Relaxed structures from a DFT study of WSi2 (I4/mmm); C11b structure, in tension along [101]

They can include metastable forms, forms that only their symmetry keeps from distorting, and reference structures, such as a clean host or a free molecule. Many lattices were held, and may come from another functional.

The crystal (WSi2), relaxed in r2SCAN with its tensile strain held at 1% and its other strains free:
{"group": "C2/m", "cell": {"a": 8.47, "b": 3.205, "c": 3.212, "beta": 111.8}, "sites": [["Si", "4i", 0.1649, 0.5, 0.6646], ["W", "2a", 0, 0, 0]]}

The crystal (WSi2), relaxed in r2SCAN with its tensile strain held at 2.5% and its other strains free:
{"group": "C2/m", "cell": {"a": 8.522, "b": 3.196, "c": 3.215, "beta": 110.97}, "sites": [["Si", "4i", 0.1647, 0.5, 0.6638], ["W", "2a", 0, 0, 0]]}

The crystal (WSi2), relaxed in r2SCAN with its tensile strain held at 5% and its other strains free:
{"group": "C2/m", "cell": {"a": 8.624, "b": 3.184, "c": 3.218, "beta": 109.66}, "sites": [["Si", "4i", 0.1639, 0.5, 0.6619], ["W", "2a", 0, 0, 0]]}

The crystal (WSi2), relaxed in r2SCAN with its tensile strain held at 7.5% and its other strains free:
{"group": "C2/m", "cell": {"a": 8.731, "b": 3.173, "c": 3.22, "beta": 108.39}, "sites": [["Si", "4i", 0.163, 0.5, 0.6598], ["W", "2a", 0, 0, 0]]}

The crystal (WSi2), relaxed in r2SCAN with its tensile strain held at 10% and its other strains free:
{"group": "C2/m", "cell": {"a": 8.845, "b": 3.159, "c": 3.222, "beta": 107.17}, "sites": [["Si", "4i", 0.1619, 0.5, 0.6574], ["W", "2a", 0, 0, 0]]}

The crystal (WSi2), relaxed in r2SCAN with its tensile strain held at 12.5% and its other strains free:
{"group": "C2/m", "cell": {"a": 8.971, "b": 3.14, "c": 3.23, "beta": 106.1}, "sites": [["Si", "4i", 0.1605, 0.5, 0.6538], ["W", "2a", 0, 0, 0]]}

The crystal (WSi2), relaxed in r2SCAN with its tensile strain held at 17.5% and its other strains free:
{"group": "C2/m", "cell": {"a": 9.207, "b": 3.102, "c": 3.244, "beta": 103.87}, "sites": [["Si", "4i", 0.1545, 0.5, 0.633], ["W", "2a", 0, 0, 0]]}

The crystal (WSi2), relaxed in r2SCAN with its tensile strain held at 15% and its other strains free:
{"group": "C2/m", "cell": {"a": 9.09, "b": 3.121, "c": 3.236, "beta": 104.98}, "sites": [["Si", "4i", 0.1575, 0.5, 0.644], ["W", "2a", 0, 0, 0]]}

The crystal (WSi2), relaxed in PBEsol with its tensile strain held at 1% and its other strains free:
{"group": "C2/m", "cell": {"a": 8.482, "b": 3.198, "c": 3.204, "beta": 111.72}, "sites": [["Si", "4i", 0.1653, 0.5, 0.665], ["W", "2a", 0, 0, 0]]}

The crystal (WSi2), relaxed in PBEsol with its tensile strain held at 2.5% and its other strains free:
{"group": "C2/m", "cell": {"a": 8.538, "b": 3.189, "c": 3.206, "beta": 110.89}, "sites": [["Si", "4i", 0.165, 0.5, 0.6642], ["W", "2a", 0, 0, 0]]}

The crystal (WSi2), relaxed in PBEsol with its tensile strain held at 5% and its other strains free:
{"group": "C2/m", "cell": {"a": 8.639, "b": 3.176, "c": 3.208, "beta": 109.56}, "sites": [["Si", "4i", 0.1644, 0.5, 0.6626], ["W", "2a", 0, 0, 0]]}

The crystal (WSi2), relaxed in PBEsol with its tensile strain held at 7.5% and its other strains free:
{"group": "C2/m", "cell": {"a": 8.745, "b": 3.162, "c": 3.209, "beta": 108.27}, "sites": [["Si", "4i", 0.1638, 0.5, 0.6613], ["W", "2a", 0, 0, 0]]}

The crystal (WSi2), relaxed in PBEsol with its tensile strain held at 10% and its other strains free:
{"group": "C2/m", "cell": {"a": 8.862, "b": 3.146, "c": 3.214, "beta": 107.11}, "sites": [["Si", "4i", 0.1629, 0.5, 0.6595], ["W", "2a", 0, 0, 0]]}

The crystal (WSi2), relaxed in PBEsol with its tensile strain held at 12.5% and its other strains free:
{"group": "C2/m", "cell": {"a": 8.986, "b": 3.125, "c": 3.22, "beta": 106.0}, "sites": [["Si", "4i", 0.1612, 0.5, 0.6562], ["W", "2a", 0, 0, 0]]}

The crystal (WSi2), relaxed in PBEsol with its tensile strain held at 17.5% and its other strains free:
{"group": "C2/m", "cell": {"a": 9.242, "b": 3.087, "c": 3.224, "beta": 103.83}, "sites": [["Si", "4i", 0.1558, 0.5, 0.6366], ["W", "2a", 0, 0, 0]]}

The crystal (WSi2), relaxed in PBEsol with its tensile strain held at 15% and its other strains free:
{"group": "C2/m", "cell": {"a": 9.117, "b": 3.106, "c": 3.223, "beta": 104.94}, "sites": [["Si", "4i", 0.1587, 0.5, 0.6475], ["W", "2a", 0, 0, 0]]}

The crystal (WSi2), relaxed in RPBE with its tensile strain held at 1% and its other strains free:
{"group": "C2/m", "cell": {"a": 8.565, "b": 3.235, "c": 3.242, "beta": 111.76}, "sites": [["Si", "4i", 0.1653, 0.5, 0.665], ["W", "2a", 0, 0, 0]]}

The crystal (WSi2), relaxed in RPBE with its tensile strain held at 2.5% and its other strains free:
{"group": "C2/m", "cell": {"a": 8.621, "b": 3.227, "c": 3.244, "beta": 110.94}, "sites": [["Si", "4i", 0.1651, 0.5, 0.6642], ["W", "2a", 0, 0, 0]]}

The crystal (WSi2), relaxed in RPBE with its tensile strain held at 5% and its other strains free:
{"group": "C2/m", "cell": {"a": 8.72, "b": 3.214, "c": 3.247, "beta": 109.6}, "sites": [["Si", "4i", 0.1645, 0.5, 0.6627], ["W", "2a", 0, 0, 0]]}

The crystal (WSi2), relaxed in RPBE with its tensile strain held at 7.5% and its other strains free:
{"group": "C2/m", "cell": {"a": 8.825, "b": 3.201, "c": 3.248, "beta": 108.3}, "sites": [["Si", "4i", 0.1639, 0.5, 0.6615], ["W", "2a", 0, 0, 0]]}

The crystal (WSi2), relaxed in RPBE with its tensile strain held at 10% and its other strains free:
{"group": "C2/m", "cell": {"a": 8.942, "b": 3.184, "c": 3.254, "beta": 107.12}, "sites": [["Si", "4i", 0.163, 0.5, 0.6598], ["W", "2a", 0, 0, 0]]}

The crystal (WSi2), relaxed in RPBE with its tensile strain held at 12.5% and its other strains free:
{"group": "C2/m", "cell": {"a": 9.065, "b": 3.164, "c": 3.261, "beta": 106.02}, "sites": [["Si", "4i", 0.1613, 0.5, 0.6552], ["W", "2a", 0, 0, 0]]}

The crystal (WSi2), relaxed in RPBE with its tensile strain held at 17.5% and its other strains free:
{"group": "C2/m", "cell": {"a": 9.316, "b": 3.124, "c": 3.273, "beta": 103.85}, "sites": [["Si", "4i", 0.156, 0.5, 0.6376], ["W", "2a", 0, 0, 0]]}

The crystal (WSi2), relaxed in RPBE with its tensile strain held at 15% and its other strains free:
{"group": "C2/m", "cell": {"a": 9.192, "b": 3.144, "c": 3.266, "beta": 104.93}, "sites": [["Si", "4i", 0.1587, 0.5, 0.647], ["W", "2a", 0, 0, 0]]}

The crystal (WSi2), relaxed in RPBE with its tensile strain held at 20% and its other strains free:
{"group": "C2/m", "cell": {"a": 9.438, "b": 3.103, "c": 3.279, "beta": 102.75}, "sites": [["Si", "4i", 0.1524, 0.5, 0.6238], ["W", "2a", 0, 0, 0]]}
